Relaxed structures from a DFT study of RuCp2 adsorbed on Co(0001), with a full layer of H in fcc hollows

They can include metastable forms and reference structures, such as a clean host or a free molecule. Learned potentials proposed many of the starting structures, and made any amorphous part.

A slab (C10Co64H26Ru, net moment 115.7 μB), relaxed in r2SCAN+rVV10 with the first 32 atoms held:
101
Lattice="9.8533 0 0 -4.9267 8.5332 0 0 0 28" pbc="T T F"
Co 0 1.422 5
Co 2.463 1.422 5
Co 4.927 1.422 5
Co 7.39 1.422 5
Co -1.232 3.555 5
Co 1.232 3.555 5
Co 3.695 3.555 5
Co 6.158 3.555 5
Co -2.463 5.689 5
Co 0 5.689 5
Co 2.463 5.689 5
Co 4.927 5.689 5
Co -3.695 7.822 5
Co -1.232 7.822 5
Co 1.232 7.822 5
Co 3.695 7.822 5
Co 1.232 0.711 7.001
Co 3.695 0.711 7.001
Co 6.158 0.711 7.001
Co 8.622 0.711 7.001
Co 0 2.844 7.001
Co 2.463 2.844 7.001
Co 4.927 2.844 7.001
Co 7.39 2.844 7.001
Co -1.232 4.978 7.001
Co 1.232 4.978 7.001
Co 3.695 4.978 7.001
Co 6.158 4.978 7.001
Co -2.463 7.111 7.001
Co 0 7.111 7.001
Co 2.463 7.111 7.001
Co 4.927 7.111 7.001
Co -0.024 1.437 9.054
Co 2.439 1.437 9.055
Co 4.902 1.436 9.053
Co 7.366 1.437 9.053
Co -1.256 3.569 9.056
Co 1.207 3.569 9.054
Co 3.67 3.568 9.053
Co 6.134 3.569 9.054
Co -2.487 5.703 9.055
Co -0.025 5.702 9.054
Co 2.439 5.702 9.052
Co 4.903 5.702 9.052
Co -3.719 7.837 9.053
Co -1.256 7.836 9.053
Co 1.207 7.836 9.052
Co 3.671 7.837 9.052
Co 1.211 0.725 11.036
Co 3.668 0.727 11.036
Co 6.137 0.725 11.03
Co 8.596 0.727 11.035
Co -0.024 2.858 11.04
Co 2.441 2.856 11.037
Co 4.901 2.859 11.037
Co 7.368 2.859 11.038
Co -1.255 4.99 11.038
Co 1.206 4.992 11.036
Co 3.673 4.989 11.028
Co 6.135 4.991 11.039
Co -2.489 7.127 11.037
Co -0.022 7.123 11.03
Co 2.437 7.127 11.033
Co 4.906 7.124 11.027
H 4.905 0.011 11.949
H 9.832 0.015 11.95
H 3.673 6.412 11.939
H 2.443 0.011 11.968
H 7.373 0.009 11.96
H 1.212 2.145 11.964
H 3.676 2.145 11.968
H 6.137 2.147 11.957
H 8.6 2.144 11.968
H -0.02 4.28 11.968
H 2.44 4.278 11.953
H 4.907 4.279 11.962
H 7.37 4.278 11.966
H -1.255 6.412 11.956
H 1.216 6.411 11.96
H 6.138 6.411 11.963
H 6.262 0.754 14.021
H 3.251 5.123 14.028
H 0.02 6.925 14.036
H 4.564 7.486 14.006
C 5.975 0.189 14.896
C 3.549 5.694 14.894
C 4.243 6.944 14.883
C 0.354 7.474 14.903
Ru 2.304 7.213 15.852
C 4.446 7.349 16.237
C 6.218 0.568 16.251
C 3.323 5.328 16.256
C 0.168 7.081 16.263
H 6.72 1.466 16.577
H 2.825 4.433 16.596
H -0.329 6.184 16.601
H 4.946 8.249 16.559
C 3.877 6.351 17.086
C 0.748 8.086 17.097
H 3.868 6.365 18.165
H 0.769 8.081 18.175

A slab (C10Co64H26Ru, net moment 115.7 μB), relaxed in r2SCAN+rVV10 with the first 32 atoms held:
101
Lattice="9.8533 0 0 -4.9267 8.5332 0 0 0 28" pbc="T T F"
Co 0 1.422 5
Co 2.463 1.422 5
Co 4.927 1.422 5
Co 7.39 1.422 5
Co -1.232 3.555 5
Co 1.232 3.555 5
Co 3.695 3.555 5
Co 6.158 3.555 5
Co -2.463 5.689 5
Co 0 5.689 5
Co 2.463 5.689 5
Co 4.927 5.689 5
Co -3.695 7.822 5
Co -1.232 7.822 5
Co 1.232 7.822 5
Co 3.695 7.822 5
Co 1.232 0.711 7.001
Co 3.695 0.711 7.001
Co 6.158 0.711 7.001
Co 8.622 0.711 7.001
Co 0 2.844 7.001
Co 2.463 2.844 7.001
Co 4.927 2.844 7.001
Co 7.39 2.844 7.001
Co -1.232 4.978 7.001
Co 1.232 4.978 7.001
Co 3.695 4.978 7.001
Co 6.158 4.978 7.001
Co -2.463 7.111 7.001
Co 0 7.111 7.001
Co 2.463 7.111 7.001
Co 4.927 7.111 7.001
Co -0.026 1.436 9.054
Co 2.438 1.435 9.052
Co 4.902 1.435 9.053
Co 7.365 1.436 9.055
Co -1.257 3.568 9.054
Co 1.205 3.569 9.053
Co 3.67 3.57 9.053
Co 6.134 3.569 9.054
Co -2.489 5.702 9.052
Co -0.025 5.702 9.052
Co 2.438 5.702 9.054
Co 4.901 5.702 9.054
Co -3.721 7.836 9.053
Co -1.257 7.835 9.052
Co 1.207 7.836 9.053
Co 3.67 7.836 9.055
Co 1.208 0.72 11.037
Co 3.67 0.717 11.035
Co 6.133 0.721 11.038
Co 8.597 0.723 11.039
Co -0.027 2.86 11.036
Co 2.438 2.861 11.028
Co 4.904 2.86 11.03
Co 7.367 2.859 11.037
Co -1.256 4.986 11.034
Co 1.207 4.987 11.037
Co 3.671 4.99 11.04
Co 6.134 4.987 11.037
Co -2.49 7.127 11.028
Co -0.022 7.127 11.028
Co 2.441 7.124 11.037
Co 4.9 7.125 11.036
H 1.207 2.143 11.949
H 3.672 2.142 11.939
H -1.253 6.41 11.94
H 2.442 0.013 11.968
H 4.905 0.013 11.966
H 7.367 0.01 11.967
H 9.834 0.011 11.967
H 6.139 2.142 11.955
H 8.601 2.144 11.964
H -0.02 4.279 11.968
H 2.442 4.277 11.966
H 4.905 4.277 11.966
H 7.368 4.279 11.967
H 1.212 6.408 11.953
H 3.674 6.411 11.966
H 6.134 6.408 11.952
H 4.939 2.094 14.04
H -2.608 6.899 14.007
H 0.095 6.94 14.028
H 2.237 2.052 14.058
C 2.879 2.037 14.925
C 4.308 2.059 14.915
C -1.978 6.918 14.883
C -0.549 6.94 14.894
Ru 3.629 0.213 15.866
C -2.43 6.921 16.238
C 2.448 1.997 16.286
C 4.76 2.033 16.27
C -0.118 6.956 16.256
H 1.423 1.977 16.624
H 5.789 2.045 16.594
H -3.459 6.901 16.561
H 0.906 6.968 16.596
C 3.61 1.994 17.117
C -1.281 6.944 17.087
H 3.617 1.969 18.196
H -1.289 6.95 18.165

A slab (C10Co64H26Ru, net moment 115.7 μB), relaxed in r2SCAN+rVV10 with the first 32 atoms held:
101
Lattice="9.8533 0 0 -4.9267 8.5332 0 0 0 28" pbc="T T F"
Co 0 1.422 5
Co 2.463 1.422 5
Co 4.927 1.422 5
Co 7.39 1.422 5
Co -1.232 3.555 5
Co 1.232 3.555 5
Co 3.695 3.555 5
Co 6.158 3.555 5
Co -2.463 5.689 5
Co 0 5.689 5
Co 2.463 5.689 5
Co 4.927 5.689 5
Co -3.695 7.822 5
Co -1.232 7.822 5
Co 1.232 7.822 5
Co 3.695 7.822 5
Co 1.232 0.711 7.001
Co 3.695 0.711 7.001
Co 6.158 0.711 7.001
Co 8.622 0.711 7.001
Co 0 2.844 7.001
Co 2.463 2.844 7.001
Co 4.927 2.844 7.001
Co 7.39 2.844 7.001
Co -1.232 4.978 7.001
Co 1.232 4.978 7.001
Co 3.695 4.978 7.001
Co 6.158 4.978 7.001
Co -2.463 7.111 7.001
Co 0 7.111 7.001
Co 2.463 7.111 7.001
Co 4.927 7.111 7.001
Co -0.028 1.437 9.052
Co 2.437 1.437 9.053
Co 4.9 1.437 9.056
Co 7.362 1.438 9.054
Co -1.26 3.571 9.053
Co 1.205 3.571 9.052
Co 3.669 3.57 9.054
Co 6.13 3.571 9.055
Co -2.491 5.704 9.055
Co -0.027 5.704 9.056
Co 2.437 5.704 9.055
Co 4.9 5.703 9.054
Co -3.722 7.837 9.052
Co -1.258 7.837 9.055
Co 1.204 7.838 9.055
Co 3.667 7.836 9.053
Co 1.203 0.725 11.032
Co 3.669 0.726 11.037
Co 6.133 0.725 11.04
Co 8.593 0.721 11.033
Co -0.026 2.862 11.025
Co 2.437 2.86 11.033
Co 4.899 2.859 11.04
Co 7.358 2.862 11.035
Co -1.261 4.992 11.039
Co 1.206 4.993 11.037
Co 3.668 4.989 11.036
Co 6.132 4.99 11.038
Co -2.489 7.126 11.034
Co -0.027 7.125 11.04
Co 2.433 7.127 11.038
Co 4.9 7.128 11.03
H 1.204 2.147 11.947
H 8.594 2.143 11.939
H 2.438 0.017 11.956
H 4.901 0.013 11.966
H 7.369 0.012 11.97
H 9.832 0.018 11.958
H 3.668 2.144 11.963
H 6.135 2.146 11.966
H -0.024 4.28 11.958
H 2.439 4.278 11.964
H 4.903 4.282 11.968
H 7.368 4.277 11.97
H -1.257 6.412 11.964
H 1.208 6.412 11.969
H 3.669 6.41 11.952
H 6.133 6.412 11.954
H -0.501 2.497 14.013
H 4.537 7.333 14.011
H 2.202 2.576 14.063
H -2.614 7.404 14.071
C 0.121 2.494 14.896
C 1.549 2.535 14.922
C -3.271 7.41 14.928
C 5.154 7.371 14.896
Ru 0.869 0.687 15.869
C -0.345 2.458 16.245
C 4.681 7.384 16.243
C 1.966 2.525 16.288
C -2.861 7.447 16.296
H -1.377 2.428 16.558
H 2.985 2.558 16.639
H 3.647 7.357 16.551
H -1.843 7.476 16.651
C 0.796 2.477 17.106
C -4.037 7.431 17.109
H 0.776 2.461 18.185
H -4.062 7.449 18.188

A slab (C10Co64H26Ru, net moment 115.7 μB), relaxed in r2SCAN+rVV10 with the first 32 atoms held:
101
Lattice="9.8533 0 0 -4.9267 8.5332 0 0 0 28" pbc="T T F"
Co 0 1.422 5
Co 2.463 1.422 5
Co 4.927 1.422 5
Co 7.39 1.422 5
Co -1.232 3.555 5
Co 1.232 3.555 5
Co 3.695 3.555 5
Co 6.158 3.555 5
Co -2.463 5.689 5
Co 0 5.689 5
Co 2.463 5.689 5
Co 4.927 5.689 5
Co -3.695 7.822 5
Co -1.232 7.822 5
Co 1.232 7.822 5
Co 3.695 7.822 5
Co 1.232 0.711 7.001
Co 3.695 0.711 7.001
Co 6.158 0.711 7.001
Co 8.622 0.711 7.001
Co 0 2.844 7.001
Co 2.463 2.844 7.001
Co 4.927 2.844 7.001
Co 7.39 2.844 7.001
Co -1.232 4.978 7.001
Co 1.232 4.978 7.001
Co 3.695 4.978 7.001
Co 6.158 4.978 7.001
Co -2.463 7.111 7.001
Co 0 7.111 7.001
Co 2.463 7.111 7.001
Co 4.927 7.111 7.001
Co -0.024 1.436 9.053
Co 2.439 1.437 9.055
Co 4.902 1.437 9.055
Co 7.366 1.437 9.053
Co -1.256 3.571 9.051
Co 1.208 3.571 9.052
Co 3.67 3.571 9.054
Co 6.133 3.571 9.053
Co -2.489 5.705 9.053
Co -0.024 5.705 9.052
Co 2.439 5.705 9.054
Co 4.902 5.704 9.055
Co -3.72 7.837 9.055
Co -1.257 7.838 9.055
Co 1.207 7.837 9.055
Co 3.67 7.837 9.055
Co 1.207 0.723 11.035
Co 3.672 0.727 11.041
Co 6.133 0.724 11.033
Co 8.6 0.728 11.039
Co -0.026 2.856 11.028
Co 2.443 2.861 11.037
Co 4.9 2.86 11.034
Co 7.37 2.861 11.031
Co -1.259 4.994 11.029
Co 1.21 4.994 11.033
Co 3.67 4.993 11.037
Co 6.136 4.994 11.037
Co -2.489 7.127 11.037
Co -0.022 7.128 11.038
Co 2.439 7.125 11.037
Co 4.902 7.127 11.04
H 1.213 2.145 11.949
H 6.138 2.148 11.946
H -0.022 4.278 11.94
H 2.442 0.013 11.964
H 4.907 0.013 11.968
H 7.371 0.013 11.959
H 9.831 0.016 11.968
H 3.674 2.147 11.969
H 8.603 2.148 11.964
H 2.441 4.279 11.965
H 4.907 4.282 11.958
H 7.371 4.281 11.96
H -1.252 6.415 11.955
H 1.209 6.413 11.965
H 3.673 6.413 11.965
H 6.138 6.411 11.967
H 7.413 1.371 14.048
H 0.814 3.134 14.047
H 6.122 3.745 14.077
H -0.478 5.507 14.065
C 7.133 1.933 14.926
C 6.45 3.189 14.941
C 0.495 3.678 14.923
C -0.188 4.933 14.932
Ru -1.449 3.426 15.89
C 7.374 1.545 16.279
C 0.691 3.271 16.278
C 6.27 3.576 16.304
C -0.414 5.302 16.293
H 7.868 0.641 16.6
H 1.183 2.368 16.603
H 5.782 4.476 16.647
H -0.904 6.202 16.632
C 6.841 2.56 17.131
C 0.129 4.275 17.125
H 6.863 2.559 18.21
H 0.119 4.261 18.204

A slab (C10Co64H26Ru, net moment 98.6 μB), relaxed in rev-vdW-DF2 with the first 32 atoms held:
101
Lattice="9.8918 0 0 -4.9459 8.5665 0 0 0 28.1092" pbc="T T F"
Co 0 1.428 5.019
Co 2.473 1.428 5.019
Co 4.946 1.428 5.019
Co 7.419 1.428 5.019
Co -1.237 3.569 5.019
Co 1.237 3.569 5.019
Co 3.709 3.569 5.019
Co 6.182 3.569 5.019
Co -2.473 5.711 5.019
Co 0 5.711 5.019
Co 2.473 5.711 5.019
Co 4.946 5.711 5.019
Co -3.709 7.853 5.019
Co -1.237 7.853 5.019
Co 1.237 7.853 5.019
Co 3.709 7.853 5.019
Co 1.237 0.714 7.028
Co 3.709 0.714 7.028
Co 6.182 0.714 7.028
Co 8.656 0.714 7.028
Co 0 2.855 7.028
Co 2.473 2.855 7.028
Co 4.946 2.855 7.028
Co 7.419 2.855 7.028
Co -1.237 4.997 7.028
Co 1.237 4.997 7.028
Co 3.709 4.997 7.028
Co 6.182 4.997 7.028
Co -2.473 7.139 7.028
Co 0 7.139 7.028
Co 2.473 7.139 7.028
Co 4.946 7.139 7.028
Co -0.001 1.429 9.049
Co 2.471 1.429 9.048
Co 4.944 1.429 9.047
Co 7.418 1.429 9.047
Co -1.238 3.57 9.049
Co 1.235 3.57 9.048
Co 3.708 3.569 9.047
Co 6.181 3.57 9.049
Co -2.475 5.712 9.049
Co -0.002 5.711 9.047
Co 2.471 5.711 9.046
Co 4.945 5.711 9.047
Co -3.71 7.854 9.047
Co -1.239 7.853 9.047
Co 1.235 7.854 9.046
Co 3.708 7.854 9.046
Co 1.235 0.715 11.031
Co 3.706 0.716 11.029
Co 6.181 0.715 11.025
Co 8.652 0.716 11.029
Co -0.003 2.857 11.032
Co 2.471 2.855 11.03
Co 4.942 2.857 11.03
Co 7.417 2.857 11.031
Co -1.239 4.998 11.031
Co 1.233 4.999 11.029
Co 3.708 4.997 11.024
Co 6.18 4.998 11.031
Co -2.477 7.14 11.03
Co -0.002 7.139 11.025
Co 2.469 7.141 11.026
Co 4.945 7.14 11.025
H 4.941 0.003 11.943
H 9.885 0.004 11.948
H 6.176 2.145 11.95
H 2.466 4.286 11.947
H -1.243 6.428 11.95
H 3.703 6.429 11.938
H 2.468 0.002 11.956
H 7.414 0 11.951
H 1.232 2.144 11.955
H 3.705 2.144 11.956
H 8.649 2.143 11.956
H -0.005 4.288 11.955
H 4.939 4.287 11.953
H 7.413 4.286 11.955
H 1.234 6.428 11.951
H 6.175 6.428 11.953
H 6.362 0.786 14.076
H 3.195 5.142 14.06
H 0.017 7.026 14.062
H 4.594 7.468 14.108
C 0.356 7.564 14.944
C 6.041 0.226 14.952
C 3.499 5.688 14.95
C 4.237 6.917 14.976
Ru 2.287 7.233 15.925
C 6.276 0.593 16.317
C 3.237 5.3 16.305
C 0.134 7.171 16.304
C 4.432 7.288 16.347
H 2.703 4.407 16.619
H -0.404 6.286 16.632
H 6.804 1.481 16.656
H 4.964 8.168 16.699
C 3.814 6.288 17.168
C 0.737 8.157 17.154
H 0.738 8.15 18.241
H 3.792 6.279 18.255

A slab (C10Co64H26Ru, net moment 100.5 μB), relaxed in vdW-DF2 with the first 32 atoms held:
101
Lattice="10.2031 0 0 -5.1016 8.8362 0 0 0 28.994" pbc="T T F"
Co 0 1.472 5.178
Co 2.55 1.472 5.178
Co 5.102 1.472 5.178
Co 7.652 1.472 5.178
Co -1.276 3.681 5.178
Co 1.276 3.681 5.178
Co 3.826 3.681 5.178
Co 6.377 3.681 5.178
Co -2.55 5.891 5.178
Co 0 5.891 5.178
Co 2.55 5.891 5.178
Co 5.102 5.891 5.178
Co -3.826 8.1 5.178
Co -1.276 8.1 5.178
Co 1.276 8.1 5.178
Co 3.826 8.1 5.178
Co 1.276 0.736 7.25
Co 3.826 0.736 7.25
Co 6.377 0.736 7.25
Co 8.928 0.736 7.25
Co 0 2.945 7.25
Co 2.55 2.945 7.25
Co 5.102 2.945 7.25
Co 7.652 2.945 7.25
Co -1.276 5.155 7.25
Co 1.276 5.155 7.25
Co 3.826 5.155 7.25
Co 6.377 5.155 7.25
Co -2.55 7.363 7.25
Co 0 7.363 7.25
Co 2.55 7.363 7.25
Co 5.102 7.363 7.25
Co -0.001 1.475 9.333
Co 2.549 1.475 9.334
Co 5.098 1.476 9.332
Co 7.651 1.476 9.331
Co -1.277 3.684 9.334
Co 1.273 3.684 9.335
Co 3.824 3.683 9.332
Co 6.375 3.684 9.333
Co -2.553 5.893 9.334
Co -0.002 5.892 9.334
Co 2.548 5.892 9.332
Co 5.1 5.892 9.331
Co -3.827 8.103 9.332
Co -1.278 8.102 9.333
Co 1.273 8.101 9.33
Co 3.824 8.102 9.33
Co 1.273 0.741 11.38
Co 3.822 0.74 11.38
Co 6.373 0.74 11.369
Co 8.925 0.741 11.376
Co -0.004 2.948 11.382
Co 2.548 2.949 11.383
Co 5.097 2.95 11.38
Co 7.65 2.95 11.38
Co -1.279 5.158 11.383
Co 1.272 5.158 11.382
Co 3.823 5.156 11.376
Co 6.374 5.157 11.38
Co -2.553 7.367 11.381
Co -0.004 7.366 11.378
Co 2.546 7.367 11.373
Co 5.1 7.367 11.37
H 2.543 0.005 12.275
H 5.097 0.006 12.265
H 7.646 0.004 12.261
H 10.195 0.005 12.265
H 1.269 2.214 12.275
H 3.82 2.214 12.275
H 6.37 2.214 12.266
H 8.918 2.213 12.275
H -0.006 4.424 12.275
H 2.545 4.426 12.274
H 5.093 4.425 12.273
H 7.644 4.423 12.275
H -1.281 6.635 12.275
H 1.268 6.635 12.272
H 3.82 6.634 12.257
H 6.368 6.633 12.269
H 7.029 1.067 14.457
H 5.184 7.835 14.511
H 3.693 5.577 14.57
H 0.443 7.645 14.607
C 6.722 0.569 15.361
C 4.035 6.134 15.427
C 4.827 7.332 15.396
C 0.832 8.207 15.442
Ru 2.848 7.804 16.383
C 7.015 0.999 16.699
C 3.794 5.799 16.802
C 5.074 7.737 16.75
C 0.639 7.896 16.831
H 7.579 1.876 16.971
H -4.552 8.594 17.058
H 3.24 4.944 17.156
H 0.078 7.063 17.22
C 6.41 0.066 17.608
C 4.435 6.79 17.62
H 6.438 0.121 18.684
H 4.448 6.81 18.698
